Relaxed crystal structures

NbP4O12 (Pbcn), relaxed in r2SCAN:
{"group": "Pbcn", "cell": {"a": 13.172, "b": 7.745, "c": 9.29}, "sites": [["Nb", "4c", 0, 0.1855, 0.25], ["P", "8d", 0.1467, 0.3508, -0.0128], ["P", "8d", 0.1475, 0.028, 0.5105], ["O", "8d", 0.0675, 0.3436, 0.1054], ["O", "8d", 0.0728, 0.0123, 0.631], ["O", "8d", 0.1327, 0.4563, 0.8597], ["O", "8d", 0.1146, 0.1462, 0.3893], ["O", "8d", 0.1717, 0.1529, 0.9421], ["O", "8d", 0.2504, 0.4, 0.0735]]}

HfV4O12 (Pbcn), relaxed in r2SCAN:
{"group": "Pbcn", "cell": {"a": 14.962, "b": 8.711, "c": 9.717}, "sites": [["Hf", "4c", 0, 0.182, 0.25], ["V", "8d", 0.153, 0.3379, 0.013], ["V", "8d", 0.1409, 0.0318, 0.5174], ["O", "8d", 0.0713, 0.3308, 0.1366], ["O", "8d", 0.0682, 0.0017, 0.6437], ["O", "8d", 0.1268, 0.4532, 0.8945], ["O", "8d", 0.0976, 0.1502, 0.3979], ["O", "8d", 0.163, 0.1464, 0.9431], ["O", "8d", 0.2596, 0.3912, 0.083]]}

ThV4O12 (Pbcn), relaxed in r2SCAN:
{"group": "Pbcn", "cell": {"a": 15.007, "b": 8.005, "c": 10.087}, "sites": [["Th", "4c", 0, 0.266, 0.25], ["V", "8d", 0.1398, 0.4086, -0.0505], ["V", "8d", 0.1392, 0.0187, -0.0043], ["O", "8d", 0.0696, 0.4206, 0.0743], ["O", "8d", 0.104, 0.075, 0.1453], ["O", "8d", 0.1099, 0.5414, -0.168], ["O", "8d", 0.0747, -0.1283, -0.0689], ["O", "8d", 0.1369, 0.1976, -0.1077], ["O", "8d", 0.2492, 0.4496, 0.0059]]}

CeV4O12 (Pbcn), relaxed in r2SCAN:
{"group": "Pbcn", "cell": {"a": 14.815, "b": 7.889, "c": 9.905}, "sites": [["Ce", "4c", 0, 0.2672, 0.25], ["V", "8d", 0.1394, 0.4099, -0.0486], ["V", "8d", 0.1364, 0.017, -0.0006], ["O", "8d", 0.0678, 0.4245, 0.0781], ["O", "8d", 0.1034, 0.0776, 0.1529], ["O", "8d", 0.1118, 0.5476, -0.1671], ["O", "8d", 0.0699, -0.1323, -0.0628], ["O", "8d", 0.1343, 0.1964, -0.1081], ["O", "8d", 0.2509, 0.4449, 0.009]]}

Hf2V2WO12 (Pbcn), relaxed in r2SCAN:
{"group": "Pbcn", "cell": {"a": 13.015, "b": 9.475, "c": 9.617}, "sites": [["W", "4c", 0, 0.4692, 0.25], ["Hf", "8d", 0.3761, 0.2629, 0.4603], ["V", "8d", 0.3562, 0.3884, 0.1127], ["O", "8d", 0.1399, 0.0662, 0.0821], ["O", "8d", 0.0657, 0.3616, 0.1283], ["O", "8d", 0.2649, 0.3137, 0.0095], ["O", "8d", 0.4099, 0.0773, 0.3382], ["O", "8d", 0.4715, 0.3149, 0.0764], ["O", "8d", 0.3284, 0.3582, 0.284]]}

PbV4O12 (Pbcn), relaxed in r2SCAN:
{"group": "Pbcn", "cell": {"a": 14.443, "b": 7.602, "c": 9.834}, "sites": [["Pb", "4c", 0, 0.2841, 0.25], ["V", "8d", 0.1407, 0.4243, -0.0334], ["V", "8d", 0.1289, 0.019, 0.0217], ["O", "8d", 0.0663, 0.452, 0.0933], ["O", "8d", 0.0991, 0.0937, 0.1795], ["O", "8d", 0.1201, 0.5658, -0.1574], ["O", "8d", 0.0622, -0.1367, -0.0345], ["O", "8d", 0.1258, 0.2041, -0.0883], ["O", "8d", 0.2553, 0.4449, 0.0278]]}

PuV4O12 (Pbcn), relaxed in r2SCAN:
{"group": "Pbcn", "cell": {"a": 14.838, "b": 7.902, "c": 9.892}, "sites": [["Pu", "4c", 0, 0.2651, 0.25], ["V", "8d", 0.1389, 0.4132, -0.0481], ["V", "8d", 0.1373, 0.021, -0.0046], ["O", "8d", 0.0678, 0.4216, 0.0794], ["O", "8d", 0.1013, 0.0812, 0.1476], ["O", "8d", 0.1094, 0.5523, -0.1648], ["O", "8d", 0.0723, -0.1284, -0.0695], ["O", "8d", 0.1353, 0.2012, -0.1108], ["O", "8d", 0.2501, 0.4506, 0.009]]}

CeV4O12 (I41/acd), relaxed in r2SCAN:
{"group": "I4_1/acd", "origin": 2, "cell": {"a": 8.528, "c": 28.776}, "sites": [["Ce", "8b", 0, 0.25, 0.125], ["V", "32g", 0.142, 0.1055, 0.4491], ["O", "16d", 0, 0.25, 0.2877], ["O", "16e", 0.3126, 0, 0.25], ["O", "32g", 0.0599, 0.0591, 0.0703], ["O", "32g", 0.0729, 0.0084, 0.6591]]}

CeV4O12 (P4/nbm), relaxed in r2SCAN:
{"group": "P4/nbm", "origin": 2, "cell": {"a": 10.342, "c": 5.083}, "sites": [["Ce", "2b", 0.25, 0.25, 0.5], ["V", "8k", 0.5225, 0.25, 0], ["O", "8m", 0.6252, 0.3748, 0.1155], ["O", "16n", 0.4313, 0.1958, 0.2441]]}
